Relaxed structures from a DFT study of gaseous SnCp2; name: bis(cyclopentadienyl)tin

They can include metastable forms and fragments. An ion may have rearranged or come apart. Learned potentials proposed many of the starting structures.

The neutral form of SnCp2 (10 C, 10 H and 1 Sn atoms, singlet), relaxed in ωB97X-D3(BJ):
21
pbc="F F F"
Sn -0.217 -0.557 0.426
C 2.01 0.648 0.843
C 1.946 0.224 -0.519
C 2.202 -1.177 -0.547
C 2.444 -1.605 0.784
C 2.327 -0.489 1.637
H 1.899 1.674 1.199
H 1.786 0.868 -1.386
H 2.238 -1.8 -1.442
H 2.655 -2.629 1.094
H 2.44 -0.495 2.722
C -1.534 0.429 -1.506
C -1.373 1.446 -0.514
C -2.308 1.183 0.528
C -3.045 0.026 0.176
C -2.574 -0.44 -1.07
H -1.001 0.372 -2.456
H -0.699 2.301 -0.575
H -2.44 1.783 1.43
H -3.823 -0.442 0.781
H -2.933 -1.32 -1.606

The cation of SnCp2 (10 C, 10 H and 1 Sn atoms, charge +1, doublet), relaxed in ωB97X-D3(BJ):
21
pbc="F F F"
Sn 0.069 -0.773 0.742
C 2.054 0.636 0.867
C 1.884 0.216 -0.488
C 2.12 -1.192 -0.543
C 2.44 -1.634 0.772
C 2.398 -0.512 1.64
H 1.972 1.659 1.237
H 1.666 0.863 -1.339
H 2.095 -1.811 -1.441
H 2.679 -2.658 1.06
H 2.603 -0.521 2.712
C -1.581 0.461 -1.556
C -1.482 1.545 -0.546
C -2.338 1.248 0.493
C -3.012 0.02 0.154
C -2.497 -0.463 -1.106
H -1.046 0.438 -2.508
H -0.863 2.44 -0.645
H -2.534 1.858 1.374
H -3.797 -0.459 0.745
H -2.83 -1.361 -1.626

The anion of SnCp2 (10 C, 10 H and 1 Sn atoms, charge -1, doublet), relaxed in ωB97X-D3(BJ):
21
pbc="F F F"
Sn -0.366 -1.008 0.624
C 2.152 0.601 0.492
C 1.753 -0.334 -0.526
C 2.388 -1.588 -0.213
C 3.092 -1.429 0.984
C 2.955 -0.076 1.415
H 1.858 1.653 0.536
H 1.322 -0.068 -1.494
H 2.302 -2.505 -0.802
H 3.633 -2.217 1.517
H 3.357 0.343 2.342
C -1.636 0.819 -1.375
C -1.449 1.162 0.01
C -2.668 0.813 0.694
C -3.531 0.224 -0.234
C -2.899 0.237 -1.514
H -0.903 0.976 -2.17
H -0.678 1.832 0.397
H -2.859 0.962 1.76
H -4.514 -0.202 -0.012
H -3.309 -0.194 -2.432
